Relaxed structures from a DFT study of EtI adsorbed on hydroxylated α-Al2O3(0001), with 15.3 bridging OH per nm²

They can include metastable forms and reference structures, such as a clean host or a free molecule. Learned potentials proposed many of the starting structures, and made any amorphous part.

The free adsorbate (C2H5I), relaxed in r2SCAN+rVV10:
8
C2H5I
C -0.785 0.232 -0.116
C 0.673 -0.153 -0.14
I 1.391 -0.721 1.824
H -1.099 0.509 -1.127
H -0.962 1.084 0.54
H -1.411 -0.594 0.22
H 1.322 0.665 -0.439
H 0.871 -1.022 -0.762

A slab (Al49C2H26IO84), relaxed in r2SCAN+rVV10 with the first 35 atoms held:
162
Lattice="12.5758 0 0 -6.2879 10.891 0 0 0 28" pbc="T T F"
Al 0.001 0 5
Al 8.085 1.556 5
Al 3.594 3.112 5
Al -0.897 4.668 5
Al 7.187 6.224 5
Al 2.696 7.78 5
Al -1.796 9.335 5
O 11.002 0.59 5.137
O 1.299 1.069 5.137
O 3.871 1.453 5.137
O 6.511 2.146 5.137
O 9.383 2.625 5.137
O -0.621 3.009 5.137
O 2.019 3.702 5.137
O 4.892 4.181 5.137
O 7.464 4.565 5.137
O -2.472 5.258 5.137
O 0.401 5.737 5.137
O 2.972 6.121 5.137
O 5.612 6.814 5.137
O -4.091 7.293 5.137
O -1.519 7.677 5.137
O 1.121 8.369 5.137
O 3.994 8.848 5.137
O 6.565 9.233 5.137
O -3.37 9.925 5.137
O -0.498 10.404 5.137
O 2.074 10.789 5.137
Al 5.391 1.038 6.002
Al 0.899 2.594 6.002
Al 8.984 4.149 6.002
Al 4.492 5.705 6.002
Al 0.001 7.261 6.002
Al -4.49 8.817 6.002
Al 3.594 10.373 6.002
Al 2.696 0.519 6.28
Al 10.78 2.075 6.281
Al 6.289 3.631 6.28
Al 1.797 5.187 6.281
Al -2.694 6.743 6.281
Al 5.39 8.298 6.282
Al 0.899 9.854 6.281
O 4.276 0.065 7.281
O 6.789 0.559 7.278
O 9.598 0.933 7.279
O -0.216 1.621 7.281
O 2.297 2.115 7.278
O 5.107 2.489 7.278
O 7.869 3.177 7.281
O 10.382 3.671 7.277
O 0.615 4.044 7.279
O 3.376 4.733 7.281
O 5.89 5.227 7.278
O 8.699 5.601 7.278
O -1.115 6.289 7.279
O 1.399 6.782 7.278
O 4.207 7.156 7.28
O 6.97 7.845 7.281
O -3.093 8.339 7.278
O -0.283 8.713 7.278
O 2.479 9.401 7.28
O 4.992 9.894 7.279
O -4.775 10.268 7.279
Al 3.595 3.11 8.148
Al -0.897 4.667 8.149
Al 0.001 -0.001 8.151
Al 8.087 1.554 8.151
Al 7.187 6.222 8.151
Al 2.695 7.778 8.153
Al -1.795 9.333 8.15
Al 5.39 1.037 8.61
Al 0.895 2.596 8.611
Al 8.98 4.15 8.611
Al 4.487 5.707 8.613
Al -0.002 7.261 8.612
Al -4.495 8.817 8.611
Al 3.591 10.372 8.613
O 8.361 0.121 9.464
O 11.186 0.478 9.47
O 1.112 0.966 9.465
O 3.871 1.677 9.46
O 6.695 2.033 9.467
O 9.196 2.52 9.466
O -0.624 3.231 9.464
O 2.201 3.588 9.473
O 4.706 4.076 9.465
O 7.462 4.789 9.463
O -2.29 5.146 9.464
O 0.212 5.63 9.461
O 2.968 6.342 9.466
O 5.796 6.701 9.469
O 8.298 7.188 9.466
O -1.522 7.901 9.462
O 1.305 8.259 9.464
O 3.807 8.743 9.468
O 6.564 9.457 9.465
O -3.187 9.813 9.468
O -0.685 10.3 9.467
Al 2.696 0.518 10.377
Al 10.779 2.074 10.389
Al 6.293 3.63 10.384
Al 1.792 5.184 10.398
Al -2.694 6.741 10.385
Al 5.39 8.297 10.39
Al 0.9 9.851 10.386
Al 12.554 0.022 10.723
Al 8.063 1.575 10.722
Al 3.576 3.132 10.715
Al -0.922 4.686 10.717
Al 7.164 6.245 10.723
Al 2.672 7.795 10.726
Al -1.819 9.354 10.723
O 6.939 0.443 11.611
H 4.831 0.595 11.642
O 9.604 1.1 11.57
O -0.419 1.545 11.631
O 2.46 1.996 11.611
H 0.325 2.171 11.642
O 5.116 2.654 11.567
O 7.662 3.097 11.628
O -2.049 3.556 11.608
H 8.417 3.71 11.648
O 0.613 4.215 11.579
O 3.175 4.65 11.629
O 6.042 5.109 11.611
O 8.706 5.767 11.566
O -1.322 6.209 11.623
O 1.535 6.67 11.593
H -0.566 6.82 11.641
O 4.215 7.321 11.568
O 6.764 7.766 11.63
O -2.943 8.223 11.611
O -0.278 8.88 11.567
O 2.271 9.319 11.629
O 5.142 9.78 11.612
O -4.766 10.439 11.569
O -2.217 10.879 11.629
H 3.917 5.278 11.653
H 7.518 8.379 11.652
H 3.026 9.931 11.652
H 7.339 0.153 12.434
H 2.897 1.66 12.398
H -1.656 3.291 12.443
H 6.447 4.824 12.434
H -2.544 7.932 12.434
H 5.533 9.492 12.44
H 9.769 1.365 12.475
H 5.3 2.911 12.469
H 0.709 4.547 12.477
H 8.88 6.018 12.472
H 1.825 6.423 12.475
H 4.373 7.562 12.48
H -0.106 9.13 12.474
H -4.606 10.708 12.473
H 2.864 3.661 13.652
H 0.965 2.066 14.026
H 2.462 1.314 14.602
C 2.508 3.442 14.658
C 1.758 2.139 14.772
I 1.218 5.147 15.071
H 3.308 3.542 15.387
H 1.328 2 15.764

A slab (Al49C2H26IO84), relaxed in r2SCAN+rVV10 with the first 35 atoms held:
162
Lattice="12.5758 0 0 -6.2879 10.891 0 0 0 28" pbc="T T F"
Al 0.001 0 5
Al 8.085 1.556 5
Al 3.594 3.112 5
Al -0.897 4.668 5
Al 7.187 6.224 5
Al 2.696 7.78 5
Al -1.796 9.335 5
O 11.002 0.59 5.137
O 1.299 1.069 5.137
O 3.871 1.453 5.137
O 6.511 2.146 5.137
O 9.383 2.625 5.137
O -0.621 3.009 5.137
O 2.019 3.702 5.137
O 4.892 4.181 5.137
O 7.464 4.565 5.137
O -2.472 5.258 5.137
O 0.401 5.737 5.137
O 2.972 6.121 5.137
O 5.612 6.814 5.137
O -4.091 7.293 5.137
O -1.519 7.677 5.137
O 1.121 8.369 5.137
O 3.994 8.848 5.137
O 6.565 9.233 5.137
O -3.37 9.925 5.137
O -0.498 10.404 5.137
O 2.074 10.789 5.137
Al 5.391 1.038 6.002
Al 0.899 2.594 6.002
Al 8.984 4.149 6.002
Al 4.492 5.705 6.002
Al 0.001 7.261 6.002
Al -4.49 8.817 6.002
Al 3.594 10.373 6.002
Al 2.696 0.519 6.281
Al 10.78 2.075 6.281
Al 6.289 3.631 6.281
Al 1.797 5.187 6.281
Al -2.695 6.743 6.281
Al 5.391 8.298 6.281
Al 0.899 9.854 6.281
O 4.275 0.065 7.279
O 6.789 0.559 7.277
O 9.598 0.933 7.279
O -0.216 1.622 7.281
O 2.296 2.116 7.278
O 5.107 2.489 7.278
O 7.869 3.177 7.281
O 10.382 3.671 7.278
O 0.615 4.045 7.279
O 3.376 4.733 7.282
O 5.89 5.226 7.279
O 8.699 5.6 7.279
O -1.115 6.289 7.28
O 1.399 6.783 7.278
O 4.208 7.156 7.279
O 6.97 7.845 7.281
O -3.092 8.338 7.277
O -0.283 8.712 7.279
O 2.479 9.401 7.281
O 4.992 9.895 7.279
O -4.775 10.268 7.279
Al -0.897 4.667 8.148
Al 8.085 1.554 8.151
Al 3.595 3.11 8.151
Al 7.187 6.222 8.153
Al 2.697 7.778 8.15
Al -1.796 9.334 8.15
Al -6.286 10.889 8.152
Al 5.388 1.038 8.612
Al 0.896 2.593 8.611
Al 8.978 4.15 8.612
Al 4.49 5.704 8.612
Al -0.003 7.264 8.611
Al -4.494 8.816 8.612
Al 3.591 10.374 8.612
O 8.361 0.121 9.464
O 11.186 0.478 9.47
O 1.111 0.964 9.466
O 3.865 1.675 9.457
O 6.696 2.034 9.466
O 9.198 2.521 9.466
O -0.621 3.233 9.465
O 2.199 3.59 9.473
O 4.703 4.074 9.466
O 7.46 4.788 9.465
O -2.289 5.146 9.467
O 0.214 5.635 9.464
O 2.971 6.344 9.465
O 5.795 6.701 9.469
O 8.297 7.187 9.467
O -1.521 7.899 9.463
O 1.305 8.257 9.469
O 3.808 8.744 9.466
O 6.564 9.456 9.465
O -3.187 9.812 9.465
O -0.683 10.298 9.464
Al 2.696 0.516 10.387
Al 10.78 2.073 10.387
Al 6.288 3.628 10.393
Al 1.798 5.187 10.384
Al -2.696 6.741 10.388
Al 5.392 8.297 10.387
Al 0.899 9.854 10.388
Al 12.557 0.019 10.725
Al 8.063 1.577 10.722
Al 3.572 3.124 10.721
Al -0.923 4.688 10.713
Al 7.163 6.241 10.726
Al 2.674 7.803 10.721
Al -1.818 9.354 10.72
O 6.938 0.444 11.61
O 9.605 1.101 11.57
O -0.417 1.545 11.629
O 2.448 1.997 11.611
H 0.339 2.156 11.637
O 5.115 2.652 11.554
O 7.662 3.097 11.629
O -2.041 3.555 11.612
O 0.616 4.226 11.581
O 3.177 4.653 11.628
O 6.033 5.112 11.607
H 3.939 5.258 11.643
O 8.706 5.765 11.567
O -1.32 6.208 11.629
O 1.556 6.666 11.617
H -0.574 6.832 11.647
O 4.214 7.325 11.571
O 6.764 7.764 11.629
O -2.945 8.222 11.606
O -0.277 8.877 11.568
O 2.272 9.322 11.629
O 5.144 9.779 11.613
O -4.767 10.435 11.571
O -2.219 10.873 11.62
H 4.817 0.601 11.65
H 8.412 3.714 11.653
H 7.517 8.379 11.65
H 3.024 9.939 11.652
H 7.33 0.163 12.44
H 2.849 1.704 12.438
H -1.633 3.267 12.432
H 6.396 4.819 12.446
H 1.981 6.387 12.431
H -2.56 7.946 12.441
H 5.545 9.494 12.437
H 9.763 1.37 12.474
H 5.269 2.813 12.485
H 0.707 4.598 12.458
H 8.872 6.017 12.475
H 4.382 7.595 12.473
H -0.115 9.143 12.472
H -4.581 10.69 12.475
H 2.474 4.003 13.673
H 0.592 2.368 13.957
H 0.082 3.939 14.589
C 0.783 3.108 14.736
C 2.192 3.641 14.662
I 3.655 2.074 15.036
H 2.409 4.386 15.423
H 0.566 2.665 15.709

A slab (Al49C2H26IO84), relaxed in r2SCAN+rVV10 with the first 35 atoms held:
162
Lattice="12.5758 0 0 -6.2879 10.891 0 0 0 28" pbc="T T F"
Al 0.001 0 5
Al 8.085 1.556 5
Al 3.594 3.112 5
Al -0.897 4.668 5
Al 7.187 6.224 5
Al 2.696 7.78 5
Al -1.796 9.335 5
O 11.002 0.59 5.137
O 1.299 1.069 5.137
O 3.871 1.453 5.137
O 6.511 2.146 5.137
O 9.383 2.625 5.137
O -0.621 3.009 5.137
O 2.019 3.702 5.137
O 4.892 4.181 5.137
O 7.464 4.565 5.137
O -2.472 5.258 5.137
O 0.401 5.737 5.137
O 2.972 6.121 5.137
O 5.612 6.814 5.137
O -4.091 7.293 5.137
O -1.519 7.677 5.137
O 1.121 8.369 5.137
O 3.994 8.848 5.137
O 6.565 9.233 5.137
O -3.37 9.925 5.137
O -0.498 10.404 5.137
O 2.074 10.789 5.137
Al 5.391 1.038 6.002
Al 0.899 2.594 6.002
Al 8.984 4.149 6.002
Al 4.492 5.705 6.002
Al 0.001 7.261 6.002
Al -4.49 8.817 6.002
Al 3.594 10.373 6.002
Al 2.696 0.519 6.281
Al 10.78 2.075 6.281
Al 6.289 3.631 6.281
Al 1.797 5.188 6.281
Al -2.695 6.743 6.281
Al 5.39 8.298 6.281
Al 0.899 9.854 6.281
O 4.275 0.065 7.281
O 6.789 0.559 7.278
O 9.598 0.933 7.279
O -0.216 1.621 7.282
O 2.297 2.115 7.279
O 5.106 2.488 7.278
O 7.869 3.177 7.281
O 10.382 3.671 7.278
O 0.615 4.045 7.279
O 3.376 4.732 7.28
O 5.89 5.226 7.277
O 8.699 5.601 7.279
O -1.115 6.289 7.28
O 1.398 6.783 7.277
O 4.208 7.156 7.278
O 6.971 7.846 7.28
O -3.092 8.339 7.278
O -0.284 8.712 7.28
O 2.478 9.4 7.281
O 4.992 9.894 7.279
O -4.775 10.269 7.28
Al 3.596 3.111 8.148
Al -0.897 4.667 8.149
Al 8.086 1.555 8.152
Al 7.186 6.223 8.151
Al 2.697 7.777 8.152
Al -1.796 9.334 8.151
Al -6.287 10.889 8.153
Al 5.389 1.038 8.611
Al 0.895 2.593 8.611
Al 8.979 4.15 8.612
Al 4.49 5.707 8.612
Al -0.002 7.264 8.611
Al -4.495 8.817 8.612
Al 3.591 10.373 8.613
O 8.36 0.122 9.463
O 11.186 0.479 9.47
O 1.112 0.965 9.469
O 3.869 1.675 9.464
O 6.693 2.034 9.468
O 9.197 2.521 9.466
O -0.621 3.233 9.466
O 2.198 3.586 9.473
O 4.705 4.072 9.46
O 7.461 4.789 9.463
O -2.288 5.146 9.467
O 0.214 5.635 9.466
O 2.967 6.344 9.459
O 5.799 6.705 9.461
O 8.299 7.188 9.466
O -1.522 7.899 9.464
O 1.304 8.256 9.47
O 3.806 8.742 9.466
O 6.564 9.457 9.465
O -3.187 9.812 9.469
O -0.685 10.299 9.467
Al 2.695 0.516 10.383
Al 10.779 2.073 10.389
Al 6.29 3.63 10.391
Al 1.798 5.187 10.382
Al -2.695 6.74 10.388
Al 5.391 8.297 10.391
Al 0.901 9.854 10.388
Al 12.554 0.02 10.726
Al 8.062 1.579 10.724
Al 3.575 3.127 10.715
Al -0.921 4.687 10.716
Al 7.165 6.244 10.721
Al 2.674 7.802 10.724
Al -1.818 9.354 10.723
O 6.935 0.444 11.608
H 4.831 0.595 11.646
O 9.603 1.102 11.569
O -0.422 1.542 11.633
O 2.459 1.998 11.626
O 5.111 2.659 11.574
O 7.657 3.098 11.627
O -2.044 3.556 11.61
O 0.617 4.223 11.586
O 3.179 4.657 11.607
O 6.023 5.119 11.587
H 3.939 5.266 11.625
O 8.705 5.765 11.565
O -1.319 6.207 11.629
O 1.561 6.664 11.625
H -0.572 6.83 11.647
O 4.216 7.322 11.555
O 6.762 7.762 11.63
O -2.943 8.222 11.611
O -0.276 8.875 11.568
O 2.27 9.323 11.627
O 5.138 9.78 11.605
O -4.766 10.436 11.569
O -2.216 10.877 11.629
H 0.329 2.157 11.664
H 8.403 3.721 11.657
H 7.514 8.378 11.655
H 3.026 9.934 11.652
H 7.325 0.162 12.438
H 2.901 1.666 12.413
H -1.644 3.27 12.434
H 2.005 6.384 12.43
H -2.553 7.937 12.44
H 5.502 9.49 12.444
H 9.766 1.361 12.475
H 5.288 2.922 12.478
H 0.708 4.601 12.461
H 6.319 4.88 12.468
H 8.868 6.011 12.475
H 4.398 7.473 12.482
H -0.102 9.126 12.474
H -4.605 10.696 12.475
H 2.609 3.806 13.568
H 1.034 5.559 14.472
C 2.522 3.989 14.637
H 0.399 3.937 14.793
C 1.214 4.633 15.023
I 4.213 5.296 15.033
H 2.736 3.093 15.213
H 1.167 4.866 16.086

A slab (Al49C2H26IO84), relaxed in r2SCAN+rVV10 with the first 35 atoms held:
162
Lattice="12.5758 0 0 -6.2879 10.891 0 0 0 28" pbc="T T F"
Al 0.001 0 5
Al 8.085 1.556 5
Al 3.594 3.112 5
Al -0.897 4.668 5
Al 7.187 6.224 5
Al 2.696 7.78 5
Al -1.796 9.335 5
O 11.002 0.59 5.137
O 1.299 1.069 5.137
O 3.871 1.453 5.137
O 6.511 2.146 5.137
O 9.383 2.625 5.137
O -0.621 3.009 5.137
O 2.019 3.702 5.137
O 4.892 4.181 5.137
O 7.464 4.565 5.137
O -2.472 5.258 5.137
O 0.401 5.737 5.137
O 2.972 6.121 5.137
O 5.612 6.814 5.137
O -4.091 7.293 5.137
O -1.519 7.677 5.137
O 1.121 8.369 5.137
O 3.994 8.848 5.137
O 6.565 9.233 5.137
O -3.37 9.925 5.137
O -0.498 10.404 5.137
O 2.074 10.789 5.137
Al 5.391 1.038 6.002
Al 0.899 2.594 6.002
Al 8.984 4.149 6.002
Al 4.492 5.705 6.002
Al 0.001 7.261 6.002
Al -4.49 8.817 6.002
Al 3.594 10.373 6.002
Al 2.696 0.519 6.281
Al 10.78 2.075 6.28
Al 6.289 3.631 6.281
Al 1.798 5.187 6.281
Al -2.695 6.743 6.28
Al 5.39 8.299 6.281
Al 0.899 9.854 6.281
O 4.276 0.066 7.28
O 6.789 0.559 7.278
O 9.598 0.933 7.279
O -0.217 1.621 7.281
O 2.297 2.116 7.278
O 5.107 2.489 7.279
O 7.868 3.177 7.281
O 10.382 3.671 7.278
O 0.615 4.045 7.279
O 3.377 4.732 7.282
O 5.89 5.226 7.279
O 8.699 5.6 7.279
O -1.115 6.289 7.279
O 1.399 6.783 7.279
O 4.208 7.156 7.279
O 6.97 7.844 7.28
O -3.092 8.338 7.277
O -0.283 8.712 7.279
O 2.478 9.4 7.281
O 4.991 9.895 7.278
O -4.775 10.268 7.278
Al -0.897 4.667 8.148
Al 8.085 1.554 8.151
Al 3.595 3.109 8.153
Al 7.187 6.222 8.151
Al 2.697 7.778 8.151
Al -1.796 9.334 8.15
Al -6.286 10.889 8.151
Al 5.386 1.038 8.613
Al 0.896 2.593 8.61
Al 8.979 4.151 8.611
Al 4.489 5.704 8.612
Al -0.003 7.263 8.611
Al -4.494 8.818 8.612
Al 3.591 10.373 8.612
O 8.361 0.121 9.464
O 11.185 0.478 9.47
O 1.11 0.964 9.464
O 3.866 1.676 9.462
O 6.695 2.034 9.468
O 9.197 2.521 9.466
O -0.622 3.233 9.463
O 2.2 3.589 9.471
O 4.703 4.075 9.469
O 7.461 4.788 9.465
O -2.29 5.147 9.467
O 0.214 5.634 9.464
O 2.971 6.343 9.465
O 5.795 6.701 9.468
O 8.297 7.187 9.466
O -1.521 7.899 9.464
O 1.305 8.256 9.47
O 3.807 8.744 9.467
O 6.561 9.455 9.461
O -3.186 9.812 9.464
O -0.682 10.299 9.464
Al 2.695 0.515 10.391
Al 10.779 2.073 10.383
Al 6.288 3.629 10.389
Al 1.798 5.184 10.383
Al -2.696 6.742 10.388
Al 5.391 8.297 10.388
Al 0.9 9.853 10.387
Al 12.557 0.017 10.723
Al 8.062 1.576 10.722
Al 3.571 3.126 10.726
Al -0.923 4.69 10.715
Al 7.163 6.244 10.723
Al 2.673 7.8 10.723
Al -1.818 9.356 10.72
O 6.94 0.443 11.611
O 9.607 1.102 11.569
O -0.413 1.55 11.624
O 2.442 1.999 11.607
H 0.348 2.158 11.601
O 5.114 2.652 11.565
O 7.662 3.097 11.629
O -2.047 3.557 11.607
H 8.414 3.714 11.65
O 0.614 4.219 11.573
O 3.171 4.65 11.632
O 6.037 5.111 11.609
H 3.928 5.261 11.65
O 8.704 5.767 11.569
O -1.321 6.208 11.63
O 1.553 6.663 11.617
H -0.573 6.829 11.649
O 4.214 7.324 11.571
O 6.763 7.766 11.627
O -2.944 8.223 11.607
H 7.514 8.384 11.649
O -0.277 8.877 11.568
O 2.272 9.32 11.629
O 5.144 9.781 11.616
O -4.767 10.434 11.562
O -2.219 10.875 11.621
H 4.817 0.604 11.651
H 3.026 9.934 11.652
H 7.335 0.157 12.438
H 2.798 1.693 12.447
H -1.648 3.276 12.433
H 6.424 4.825 12.44
H 1.973 6.376 12.432
H -2.556 7.947 12.44
H 5.549 9.497 12.439
H 9.76 1.371 12.474
H 5.283 2.875 12.48
H 0.747 4.561 12.457
H 8.867 6.035 12.473
H 4.382 7.593 12.473
H -0.114 9.142 12.472
H -4.59 10.66 12.479
H 0.271 2.221 13.78
H 2.177 3.855 13.925
H 0.717 4.591 14.626
C 0.731 2.464 14.736
C 1.456 3.787 14.742
I 2.103 0.809 15.057
H 0.008 2.365 15.542
H 1.976 3.96 15.685
